Relaxed structures from a DFT study of these cases:
- a Si dangling bond (backed by three O) with added NH2 near the interface of SiO2 on the polar faces of 4H-SiC
- a Si dangling bond (backed by three O) near the interface of SiO2 on the polar faces of 4H-SiC

They can include metastable forms and reference structures, such as a clean host or a free molecule. Learned potentials proposed many of the starting structures, and made any amorphous part.

A periodic cell (C91H9NO63Si120, charge +1, net moment 1 μB), relaxed in r2SCAN:
284
Lattice="11.0972 0 0 -0.4268 11.089 0 -0.8096 0.6209 25.9901" pbc="T T T"
C 4.062 4.638 0.495
C 4.935 1.637 0.635
C 3.174 7.631 0.614
C 10.853 0.116 0.749
C 7.964 1.046 0.72
C 1.888 2.388 0.746
C 0.971 5.304 0.708
C 6.161 6.867 0.687
C 8.279 9.032 0.687
C 2.32 10.566 0.744
C 10.014 3.054 0.77
C 7.034 3.893 0.765
C 9.187 6.069 0.797
C 0.187 8.294 0.789
C 5.306 9.82 0.769
Si 3.628 2.903 1.221
Si 2.757 5.861 1.156
Si 6.595 2.179 1.335
Si 5.739 5.135 1.282
Si 7.853 7.331 1.34
Si 4.879 8.091 1.319
Si 1.9 8.826 1.329
Si 7.034 10.327 1.255
Si 4.035 11.048 1.348
Si 1.461 0.666 1.365
Si 0.604 3.582 1.37
Si 8.738 4.32 1.377
Si -0.223 6.596 1.424
Si 9.984 9.506 1.363
Si 9.635 1.369 1.481
C 2.753 5.847 3.114
C 1.472 0.673 3.248
C 6.599 2.155 3.224
C 3.624 2.902 3.152
C 5.732 5.115 3.184
C 7.88 7.323 3.223
C 4.882 8.076 3.205
C 1.909 8.81 3.22
C 10.005 9.526 3.247
C 7.038 10.316 3.179
C 4.039 11.04 3.23
C 9.606 1.393 3.318
C 0.622 3.614 3.25
C 8.739 4.361 3.251
C -0.217 6.576 3.276
Si 3.188 1.184 3.846
Si 5.312 3.392 3.832
Si 2.344 4.131 3.811
Si 7.44 5.599 3.845
Si 4.451 6.346 3.813
Si 1.502 7.079 3.841
Si 6.594 8.578 3.826
Si 6.173 0.434 3.851
Si 0.213 1.901 3.91
Si 8.301 2.637 3.88
Si 10.448 4.849 3.881
Si 9.585 7.812 3.879
Si 3.61 9.313 3.855
Si 0.623 10.033 3.87
Si 8.729 10.757 3.887
C 6.175 0.422 5.745
C 5.318 3.385 5.735
C 2.349 4.13 5.726
C 7.447 5.601 5.738
C 4.459 6.348 5.72
C 1.499 7.078 5.739
C 6.595 8.57 5.727
C 3.19 1.177 5.751
C 0.206 1.902 5.786
C 8.302 2.636 5.762
C 10.448 4.854 5.761
C 9.59 7.812 5.762
C 3.613 9.309 5.751
C 0.627 10.035 5.766
C 8.73 10.76 5.77
Si 1.488 0.673 6.398
Si 9.585 1.401 6.381
Si 6.592 2.142 6.373
Si 3.619 2.897 6.381
Si 0.646 3.633 6.377
Si 8.734 4.365 6.367
Si 5.736 5.115 6.356
Si 2.769 5.848 6.377
Si -0.209 6.582 6.367
Si 7.871 7.332 6.358
Si 4.891 8.071 6.366
Si 1.914 8.803 6.384
Si 10.018 9.537 6.394
Si 7.022 10.282 6.39
Si 4.043 11.03 6.385
C 8.736 4.366 8.245
C 5.732 5.12 8.241
C -0.206 6.589 8.243
C 7.868 7.34 8.235
C 1.486 0.679 8.288
C 9.583 1.399 8.255
C 6.587 2.135 8.257
C 3.62 2.894 8.282
C 0.651 3.636 8.257
C 2.766 5.85 8.276
C 4.893 8.072 8.262
C 1.914 8.805 8.275
C 10.017 9.544 8.278
C 7.02 10.287 8.283
C 4.041 11.029 8.283
Si 6.999 3.864 8.84
Si 9.17 6.122 8.829
Si 7.881 0.924 8.918
Si 4.89 1.659 8.942
Si 1.918 2.408 8.928
Si 10.046 3.114 8.854
Si 4.041 4.615 8.921
Si 1.062 5.354 8.914
Si 6.172 6.838 8.892
Si 3.197 7.572 8.919
Si 0.206 8.308 8.902
Si 8.304 9.053 8.905
Si 5.316 9.79 8.924
Si 2.339 10.53 8.917
Si -0.656 11.273 8.91
C 10.059 3.104 10.715
C 6.99 3.858 10.691
C 9.168 6.13 10.678
C 7.885 0.932 10.828
C 1.915 2.42 10.833
C 4.045 4.619 10.828
C 1.059 5.353 10.824
C 6.173 6.839 10.788
C 3.2 7.576 10.825
C 0.199 8.304 10.79
C 8.301 9.054 10.799
C 5.316 9.792 10.828
C 2.333 10.533 10.803
C -0.661 11.285 10.8
C 4.886 1.66 10.87
Si 8.734 4.368 11.112
Si 1.478 0.687 11.419
Si 5.775 5.104 11.404
Si -0.253 6.572 11.409
Si 7.886 7.311 11.401
Si 1.9 8.81 11.426
Si 10.018 9.554 11.405
Si 9.592 1.437 11.465
Si 6.61 2.175 11.463
Si 3.607 2.913 11.515
Si 0.609 3.633 11.469
Si 2.77 5.855 11.471
Si 4.907 8.07 11.478
Si 7.024 10.29 11.451
Si 4.027 11.008 11.488
C 8.75 4.345 12.835
C 1.486 0.686 13.272
C 5.826 5.089 13.281
C -0.277 6.543 13.309
C 7.909 7.279 13.295
C 1.882 8.804 13.294
C 10.024 9.568 13.271
C 7.028 10.289 13.337
C 9.593 1.462 13.437
C 6.628 2.185 13.393
C 0.573 3.634 13.416
C 2.793 5.868 13.376
C 4.928 8.061 13.419
C 4.027 10.988 13.405
C 3.593 2.932 13.478
Si 7.644 5.448 13.817
Si 8.362 2.889 13.899
Si 10.203 4.803 13.869
Si 1.427 7.085 13.915
Si 9.604 7.826 13.863
Si 0.624 10.055 13.897
Si 8.736 10.789 13.942
Si 6.174 0.437 13.98
Si 3.172 1.156 13.976
Si 0.235 1.883 14.008
Si 5.36 3.424 13.989
Si 4.565 6.305 13.953
Si 6.67 8.538 13.983
Si 3.558 9.224 14.041
Si 2.249 4.207 14.065
C 8.726 4.42 15.162
H 1.263 7.162 15.362
O 9.55 7.963 15.491
O 0.673 10.222 15.541
O 6.055 0.444 15.593
O 2.969 1.03 15.605
O 5.548 3.639 15.614
O 4.81 6.161 15.579
O 7.004 8.582 15.612
O 3.301 8.943 15.644
O 8.747 10.539 15.571
O 0.444 1.67 15.664
O 1.969 4.498 15.672
Si 8.503 9.03 16.148
Si 1.542 0.55 16.236
H 8.705 4.46 16.247
Si 5.197 4.912 16.564
H 10.418 1.741 17.103
Si 2.403 5.128 17.117
O 2.474 6.744 17.108
Si 3.092 8.25 17.117
Si 6.238 0.781 17.152
O 7.467 1.82 17.287
O 3.869 4.521 17.396
O 6.26 5.284 17.712
O 4.579 8.25 17.723
O 8.782 8.988 17.712
O 4.904 1.491 17.753
O 1.238 11.505 17.834
O 6.121 10.452 17.885
O 10.021 1.503 17.953
O 2.095 9.098 18.071
O 1.499 4.575 18.344
Si 8.623 2.165 18.367
O 8.779 3.785 18.479
Si 5.605 9.096 18.615
O 8.979 6.499 18.669
Si 8.413 7.999 18.934
Si 1.486 10.321 18.943
O 6.799 8.085 19.03
Si 4.56 2.231 19.161
O 2.987 2.586 19.295
Si 5.894 5.064 19.33
Si 8.747 5.086 19.447
O 5.455 3.515 19.457
O 0.068 10.021 19.645
Si 1.861 3.672 19.657
O 8.148 1.477 19.757
N 4.744 6.098 19.973
O 4.866 9.547 19.97
O 7.294 5.221 20.129
O 0.517 2.959 20.21
O 2.514 10.659 20.17
O 4.978 1.158 20.29
O 9.057 8.587 20.281
H 3.889 5.726 20.352
H 5.034 6.941 20.44
O 9.851 4.881 20.606
Si 4.068 10.759 20.661
Si 10.092 9.706 20.81
O 2.393 4.625 20.899
Si 8.654 1.177 21.257
Si -0.529 3.597 21.288
O 9.248 11.003 21.29
O 9.488 2.494 21.724
O 1.047 6.697 21.759
O -0.225 9.047 22.073
O 7.342 0.927 22.194
Si 1.615 5.238 22.194
O 4.522 10.652 22.216
O 0.377 4.212 22.512
Si 0.193 7.654 22.748
Si 5.62 11.518 23.052
O 9.961 6.814 23.194
O 2.515 5.502 23.516
O 5.216 1.562 23.822
O 1.142 7.927 24.041
O 8.825 4.472 24.093
O 4.125 3.706 24.218
O 9.765 2.039 24.307
O 5.077 5.997 24.3
O 3.939 8.191 24.256
O 6.684 8.246 24.269
O 2.394 10.127 24.325
O 8.713 10.379 24.322
O 6.162 10.656 24.298
O 0.002 11.244 24.32
O 2.617 1.599 24.359
Si 9.587 5.887 24.454
Si 3.68 5.178 24.596
Si 4.077 2.208 24.735
Si 5.323 7.519 24.806
Si 2.444 8.571 24.75
Si 7.319 9.675 24.82
Si 1.501 11.329 24.888
Si 9.634 11.632 24.87
Si 8.797 3.129 25.03
O 7.443 2.147 25.316
O -0.097 5.68 25.276
O 8.555 6.777 25.349
H 0.997 3.02 25.641
H 6.256 4.501 25.66
H -0.642 8.867 25.684
H 4.465 10.452 25.666

A periodic cell (C91H9NO63Si120, charge +2), relaxed in r2SCAN:
284
Lattice="11.0972 0 0 -0.4268 11.089 0 -0.8096 0.6209 25.9901" pbc="T T T"
C 4.061 4.639 0.491
C 4.933 1.638 0.631
C 3.174 7.632 0.609
C 10.853 0.117 0.744
C 7.965 1.048 0.711
C 1.887 2.389 0.742
C 0.967 5.301 0.698
C 6.162 6.867 0.684
C 8.28 9.033 0.684
C 2.319 10.568 0.739
C 10.012 3.054 0.765
C 7.031 3.893 0.76
C 9.19 6.067 0.786
C 0.188 8.295 0.785
C 5.305 9.821 0.765
Si 3.626 2.905 1.218
Si 2.756 5.866 1.153
Si 7.031 10.329 1.25
Si 6.59 2.181 1.331
Si 5.735 5.137 1.278
Si 7.85 7.337 1.338
Si 4.877 8.093 1.315
Si 1.901 8.83 1.325
Si 4.032 11.051 1.344
Si 1.459 0.668 1.361
Si 0.6 3.581 1.368
Si 8.735 4.319 1.373
Si -0.223 6.603 1.424
Si 9.982 9.51 1.36
Si 9.634 1.37 1.478
C 3.623 2.902 3.15
C 2.752 5.848 3.111
C 1.472 0.674 3.245
C 6.599 2.154 3.22
C 0.621 3.614 3.247
C 8.739 4.361 3.247
C 5.731 5.115 3.181
C 7.882 7.322 3.219
C 4.882 8.076 3.202
C 1.909 8.811 3.217
C 10.005 9.526 3.244
C 7.039 10.316 3.175
C 4.038 11.04 3.227
C 9.606 1.393 3.316
C -0.217 6.576 3.272
Si 6.172 0.435 3.849
Si 3.187 1.185 3.844
Si 5.31 3.393 3.83
Si 2.342 4.132 3.809
Si 7.439 5.6 3.843
Si 4.45 6.348 3.812
Si 1.502 7.082 3.841
Si 6.592 8.579 3.824
Si 0.212 1.901 3.909
Si 8.3 2.638 3.877
Si 10.446 4.849 3.879
Si 9.583 7.814 3.879
Si 3.609 9.315 3.854
Si 0.623 10.035 3.868
Si 8.728 10.758 3.886
C 6.176 0.421 5.744
C 3.19 1.177 5.749
C 5.318 3.385 5.732
C 2.349 4.13 5.724
C 7.447 5.601 5.736
C 4.459 6.348 5.717
C 1.499 7.079 5.737
C 6.596 8.57 5.724
C 3.614 9.308 5.749
C 0.207 1.902 5.785
C 8.302 2.636 5.76
C 10.448 4.854 5.759
C 9.591 7.812 5.76
C 0.628 10.035 5.764
C 8.73 10.76 5.769
Si 1.489 0.673 6.397
Si 9.586 1.4 6.381
Si 6.593 2.14 6.372
Si 3.619 2.895 6.381
Si 0.646 3.632 6.376
Si 8.734 4.365 6.366
Si 5.736 5.113 6.355
Si 2.769 5.847 6.377
Si -0.208 6.582 6.366
Si 7.872 7.331 6.357
Si 4.891 8.07 6.365
Si 1.915 8.802 6.384
Si 10.019 9.536 6.394
Si 7.023 10.282 6.39
Si 4.044 11.03 6.385
C 8.736 4.366 8.245
C 5.732 5.12 8.239
C -0.205 6.589 8.243
C 7.868 7.34 8.233
C 1.486 0.679 8.287
C 9.583 1.399 8.255
C 6.587 2.134 8.256
C 3.62 2.894 8.281
C 0.651 3.637 8.257
C 2.766 5.85 8.275
C 4.893 8.071 8.261
C 1.914 8.805 8.275
C 10.017 9.544 8.277
C 7.02 10.287 8.282
C 4.041 11.029 8.282
Si 7 3.863 8.841
Si 9.172 6.121 8.83
Si 7.882 0.923 8.92
Si 4.891 1.657 8.944
Si 1.919 2.407 8.929
Si 10.047 3.113 8.856
Si 4.042 4.614 8.922
Si 1.063 5.353 8.916
Si 6.173 6.837 8.892
Si 3.198 7.571 8.92
Si 0.207 8.307 8.904
Si 8.305 9.052 8.906
Si 5.317 9.789 8.925
Si 2.341 10.528 8.918
Si -0.654 11.273 8.912
C 10.059 3.103 10.718
C 6.989 3.857 10.69
C 9.168 6.13 10.677
C 7.885 0.932 10.828
C 1.915 2.42 10.833
C 4.045 4.619 10.828
C 1.06 5.353 10.824
C 6.173 6.839 10.787
C 3.2 7.576 10.825
C 0.199 8.304 10.791
C 8.301 9.054 10.799
C 5.316 9.792 10.827
C 2.334 10.533 10.803
C -0.661 11.285 10.8
C 4.886 1.66 10.87
Si 8.73 4.372 11.114
Si 1.477 0.688 11.422
Si 5.774 5.106 11.407
Si -0.254 6.573 11.413
Si 7.884 7.312 11.404
Si 1.899 8.811 11.43
Si 10.016 9.555 11.409
Si 9.59 1.438 11.471
Si 6.609 2.176 11.468
Si 3.607 2.915 11.52
Si 0.609 3.635 11.475
Si 2.769 5.857 11.475
Si 4.906 8.071 11.482
Si 7.023 10.291 11.455
Si 4.025 11.009 11.492
C 8.755 4.339 12.837
C 1.487 0.685 13.273
C 5.829 5.086 13.282
C -0.276 6.541 13.31
C 7.912 7.276 13.295
C 1.883 8.803 13.296
C 10.025 9.566 13.273
C 7.029 10.287 13.338
C 9.595 1.46 13.439
C 6.629 2.184 13.395
C 0.575 3.633 13.417
C 2.795 5.867 13.377
C 4.93 8.06 13.419
C 4.028 10.986 13.406
C 3.594 2.931 13.478
Si 7.644 5.447 13.822
Si 8.362 2.889 13.906
Si 10.203 4.804 13.875
Si 1.427 7.085 13.922
Si 9.604 7.826 13.87
Si 0.624 10.056 13.904
Si 8.736 10.788 13.949
Si 6.173 0.437 13.986
Si 3.172 1.156 13.982
Si 0.236 1.883 14.015
Si 5.36 3.424 13.995
Si 4.566 6.306 13.959
Si 6.67 8.538 13.989
Si 3.558 9.223 14.049
Si 2.25 4.208 14.072
C 8.725 4.421 15.164
H 1.262 7.161 15.367
O 9.549 7.963 15.495
O 0.674 10.224 15.544
O 6.054 0.442 15.595
O 2.97 1.029 15.607
O 5.547 3.64 15.617
O 4.814 6.161 15.58
O 7.005 8.58 15.614
O 3.303 8.939 15.648
O 8.747 10.537 15.575
O 0.448 1.671 15.666
O 1.969 4.497 15.675
Si 1.544 0.551 16.244
H 8.702 4.461 16.25
Si 8.503 9.029 16.156
Si 5.196 4.913 16.571
H 10.427 1.753 17.119
Si 2.399 5.128 17.123
O 2.469 6.743 17.109
Si 3.09 8.248 17.124
Si 6.24 0.778 17.158
O 7.471 1.814 17.285
O 3.868 4.526 17.401
O 6.26 5.284 17.717
O 4.577 8.239 17.73
O 8.781 8.988 17.718
O 4.907 1.491 17.755
O 1.24 11.508 17.839
O 6.119 10.445 17.883
O 10.024 1.502 17.961
O 2.094 9.1 18.072
O 1.495 4.569 18.346
Si 8.623 2.165 18.369
O 8.777 3.786 18.474
Si 5.604 9.091 18.619
O 8.98 6.499 18.669
Si 8.413 7.997 18.94
Si 1.484 10.32 18.949
O 6.799 8.081 19.033
Si 4.561 2.226 19.164
O 2.989 2.585 19.295
Si 5.905 5.055 19.334
Si 8.753 5.085 19.445
O 5.458 3.512 19.461
O 0.063 10.021 19.643
Si 1.862 3.667 19.659
O 8.143 1.481 19.758
N 4.757 6.09 19.993
O 4.863 9.541 19.973
O 7.3 5.218 20.133
O 0.522 2.952 20.216
O 2.511 10.656 20.175
O 4.979 1.153 20.292
H 3.877 5.739 20.333
O 9.056 8.586 20.287
H 5.037 6.946 20.441
O 9.859 4.879 20.602
Si 4.066 10.754 20.664
Si 10.089 9.709 20.81
O 2.393 4.628 20.895
Si 8.652 1.179 21.256
Si -0.527 3.595 21.288
O 9.246 11.005 21.291
O 9.486 2.496 21.727
O 1.049 6.702 21.755
O -0.225 9.054 22.074
O 7.342 0.928 22.198
Si 1.614 5.241 22.189
O 4.521 10.647 22.219
O 0.377 4.215 22.513
Si 0.193 7.66 22.741
Si 5.619 11.516 23.049
O 9.96 6.817 23.187
O 2.512 5.505 23.514
O 5.217 1.559 23.824
O 1.139 7.929 24.04
O 8.82 4.474 24.092
O 4.127 3.707 24.216
O 9.763 2.038 24.305
O 5.079 5.996 24.299
O 3.941 8.192 24.253
O 6.69 8.242 24.27
O 2.398 10.13 24.323
O 8.715 10.375 24.32
O 6.161 10.653 24.298
O 0.002 11.242 24.317
O 2.614 1.603 24.357
Si 9.585 5.888 24.44
Si 3.679 5.179 24.587
Si 4.076 2.208 24.728
Si 2.444 8.572 24.741
Si 5.324 7.519 24.798
Si 7.32 9.674 24.812
Si 1.502 11.33 24.88
Si 9.635 11.63 24.862
Si 8.795 3.128 25.022
O 7.441 2.145 25.314
O -0.103 5.691 25.276
O 8.561 6.78 25.349
H 0.995 3.022 25.637
H 6.253 4.5 25.655
H -0.64 8.867 25.679
H 4.465 10.452 25.662

A periodic cell (C91H9NO63Si120), relaxed in HSE06:
284
Lattice="11.0972 0 0 -0.4268 11.089 0 -0.8096 0.6209 25.9901" pbc="T T T"
C 4.054 4.632 0.514
C 3.162 7.624 0.636
C 7.959 1.047 0.743
C 4.932 1.632 0.656
C 0.963 5.3 0.732
C 6.149 6.862 0.712
C 8.267 9.031 0.71
C 10.846 0.114 0.778
C 1.882 2.381 0.772
C 10.009 3.051 0.802
C 7.027 3.89 0.789
C 9.178 6.068 0.816
C 0.177 8.29 0.815
C 5.301 9.817 0.79
C 2.313 10.561 0.771
Si 3.624 2.895 1.243
Si 2.746 5.851 1.18
Si 5.731 5.128 1.303
Si 4.87 8.086 1.341
Si 7.029 10.327 1.282
Si 1.455 0.662 1.393
Si 6.593 2.175 1.362
Si 0.602 3.578 1.397
Si 8.732 4.32 1.401
Si -0.231 6.585 1.446
Si 7.848 7.322 1.358
Si 1.89 8.819 1.354
Si 9.976 9.5 1.387
Si 4.03 11.043 1.371
Si 9.628 1.365 1.51
C 2.747 5.842 3.13
C 6.59 2.151 3.245
C 3.617 2.897 3.169
C 5.723 5.111 3.201
C 7.871 7.32 3.239
C 4.873 8.072 3.223
C 1.901 8.805 3.239
C 7.03 10.313 3.198
C 4.031 11.036 3.248
C 1.465 0.668 3.269
C 9.598 1.388 3.342
C 0.616 3.609 3.271
C 8.732 4.357 3.271
C -0.225 6.571 3.297
C 9.995 9.521 3.266
Si 5.306 3.387 3.849
Si 2.338 4.125 3.826
Si 4.444 6.341 3.828
Si 6.588 8.572 3.84
Si 6.167 0.429 3.867
Si 3.182 1.179 3.863
Si 0.207 1.895 3.928
Si 8.294 2.633 3.897
Si 10.441 4.844 3.898
Si 7.433 5.595 3.859
Si 1.494 7.072 3.856
Si 9.577 7.804 3.893
Si 3.603 9.307 3.871
Si 0.615 10.026 3.886
Si 8.722 10.75 3.905
C 5.31 3.381 5.747
C 2.342 4.125 5.736
C 7.439 5.596 5.748
C 4.451 6.344 5.73
C 1.492 7.073 5.749
C 6.587 8.566 5.737
C 6.167 0.417 5.757
C 3.182 1.173 5.762
C 0.199 1.897 5.799
C 8.294 2.632 5.774
C 10.441 4.849 5.774
C 9.582 7.807 5.773
C 3.605 9.305 5.762
C 0.619 10.029 5.778
C 8.721 10.754 5.782
Si 1.48 0.669 6.406
Si 9.576 1.395 6.388
Si 6.583 2.138 6.38
Si 3.611 2.893 6.389
Si 0.639 3.629 6.383
Si 8.725 4.361 6.375
Si 5.726 5.112 6.362
Si 2.761 5.844 6.384
Si -0.218 6.578 6.372
Si 7.861 7.328 6.364
Si 4.882 8.067 6.372
Si 1.906 8.798 6.391
Si 10.008 9.532 6.401
Si 7.012 10.278 6.398
Si 4.035 11.027 6.393
C 5.724 5.114 8.243
C -0.212 6.583 8.245
C 7.86 7.335 8.237
C 1.479 0.672 8.293
C 9.575 1.393 8.257
C 6.579 2.128 8.26
C 3.613 2.887 8.286
C 0.645 3.63 8.258
C 8.73 4.359 8.25
C 2.759 5.843 8.28
C 4.885 8.066 8.265
C 1.907 8.798 8.279
C 10.01 9.537 8.282
C 7.012 10.282 8.287
C 4.034 11.023 8.287
Si 10.04 3.107 8.848
Si 6.99 3.86 8.836
Si 9.162 6.117 8.824
Si 7.873 0.92 8.916
Si 4.881 1.654 8.942
Si 1.91 2.403 8.926
Si 4.033 4.61 8.919
Si 1.053 5.348 8.912
Si 6.163 6.833 8.889
Si 3.188 7.567 8.917
Si 0.197 8.302 8.9
Si 8.295 9.048 8.903
Si 5.307 9.785 8.923
Si 2.331 10.525 8.915
Si -0.665 11.268 8.907
C 10.053 3.096 10.706
C 6.982 3.85 10.684
C 9.162 6.123 10.67
C 7.878 0.925 10.824
C 1.909 2.412 10.829
C 4.038 4.611 10.824
C 1.053 5.344 10.819
C 6.165 6.832 10.784
C 3.193 7.569 10.82
C 0.193 8.296 10.786
C 8.294 9.047 10.794
C 5.308 9.785 10.825
C 2.327 10.526 10.801
C -0.668 11.277 10.796
C 4.879 1.653 10.868
Si 8.732 4.356 11.089
Si 1.472 0.677 11.405
Si 5.771 5.095 11.39
Si -0.257 6.562 11.394
Si 7.882 7.301 11.386
Si 1.895 8.8 11.413
Si 10.013 9.544 11.39
Si 7.019 10.282 11.438
Si 9.587 1.428 11.451
Si 6.605 2.167 11.451
Si 3.602 2.904 11.504
Si 0.604 3.623 11.456
Si 2.766 5.845 11.456
Si 4.901 8.061 11.466
Si 4.022 11 11.479
C 8.74 4.34 12.811
C 1.477 0.679 13.261
C 5.82 5.084 13.269
C -0.283 6.532 13.293
C 7.902 7.27 13.279
C 1.875 8.796 13.283
C 10.016 9.559 13.256
C 7.02 10.282 13.325
C 9.584 1.455 13.424
C 6.622 2.18 13.381
C 0.563 3.627 13.405
C 2.787 5.861 13.361
C 4.92 8.055 13.407
C 4.02 10.981 13.399
C 3.584 2.925 13.468
Si 10.194 4.793 13.84
Si 7.64 5.437 13.789
Si 9.598 7.815 13.838
Si 8.357 2.884 13.87
Si 4.559 6.297 13.932
Si 1.422 7.073 13.893
Si 0.618 10.046 13.876
Si 8.73 10.778 13.92
Si 6.169 0.432 13.963
Si 3.162 1.148 13.959
Si 0.226 1.874 13.988
Si 5.354 3.419 13.968
Si 2.242 4.2 14.044
Si 6.666 8.529 13.959
Si 3.551 9.214 14.024
C 8.723 4.409 15.127
H 1.26 7.146 15.34
O 9.546 7.947 15.467
O 0.666 10.212 15.519
O 8.742 10.52 15.55
O 6.06 0.449 15.58
O 2.954 1.022 15.588
O 0.431 1.655 15.648
O 5.54 3.638 15.595
O 4.801 6.153 15.56
O 7.002 8.569 15.588
O 3.297 8.934 15.632
O 1.963 4.494 15.655
Si 8.499 9.01 16.115
Si 1.53 0.537 16.21
H 8.706 4.447 16.211
Si 5.186 4.908 16.54
Si 6.227 0.778 17.138
H 10.404 1.733 17.073
Si 2.397 5.126 17.092
O 2.465 6.74 17.091
Si 3.079 8.245 17.099
O 7.459 1.804 17.301
O 3.861 4.523 17.377
O 4.897 1.493 17.738
O 6.24 5.275 17.7
O 4.553 8.257 17.731
O 8.773 8.96 17.68
O 1.226 11.482 17.81
O 10.019 1.514 17.931
O 6.094 10.449 17.875
O 2.072 9.079 18.056
O 1.501 4.581 18.33
Si 8.623 2.159 18.362
O 8.768 3.779 18.47
Si 5.593 9.096 18.61
O 8.966 6.487 18.676
Si 8.404 7.991 18.913
Si 1.479 10.307 18.926
O 6.793 8.09 19.015
Si 4.546 2.228 19.142
O 2.976 2.589 19.281
Si 5.879 5.054 19.313
O 5.436 3.51 19.446
Si 8.732 5.072 19.444
Si 1.859 3.682 19.643
O 0.074 10.017 19.655
O 8.172 1.475 19.759
N 4.744 6.091 19.976
O 4.879 9.548 19.977
O 7.276 5.204 20.115
O 2.52 10.643 20.142
O 0.515 2.97 20.191
O 4.961 1.157 20.269
O 9.054 8.586 20.252
H 3.887 5.723 20.352
H 5.048 6.923 20.449
O 9.825 4.853 20.609
Si 4.066 10.758 20.652
Si 10.089 9.687 20.807
O 2.389 4.629 20.887
Si 8.661 1.162 21.26
Si -0.528 3.584 21.282
O 9.239 10.976 21.29
O 9.515 2.463 21.729
O 1.043 6.68 21.776
O -0.244 9.01 22.067
O 7.338 0.927 22.185
Si 1.62 5.223 22.197
O 4.518 10.671 22.206
O 0.385 4.192 22.497
Si 0.188 7.634 22.767
Si 5.618 11.523 23.053
O 9.965 6.793 23.226
O 2.518 5.47 23.518
O 5.214 1.56 23.83
O 1.144 7.921 24.047
O 8.824 4.463 24.13
O 4.13 3.699 24.245
O 9.748 2.033 24.337
O 5.06 6 24.321
O 3.927 8.191 24.284
O 6.666 8.249 24.302
O 2.372 10.12 24.35
O 6.165 10.654 24.288
O 2.623 1.587 24.384
O 8.707 10.378 24.358
O -0.006 11.256 24.352
Si 9.583 5.878 24.494
Si 3.673 5.168 24.62
Si 4.081 2.2 24.76
Si 5.307 7.518 24.838
Si 2.432 8.567 24.778
Si 7.308 9.677 24.846
Si 1.493 11.328 24.92
Si 9.626 11.632 24.907
Si 8.79 3.123 25.07
O -0.105 5.671 25.311
O 7.438 2.146 25.357
O 8.547 6.765 25.375
H 0.99 3.009 25.668
H 6.248 4.498 25.685
H -0.651 8.866 25.711
H 4.462 10.449 25.688
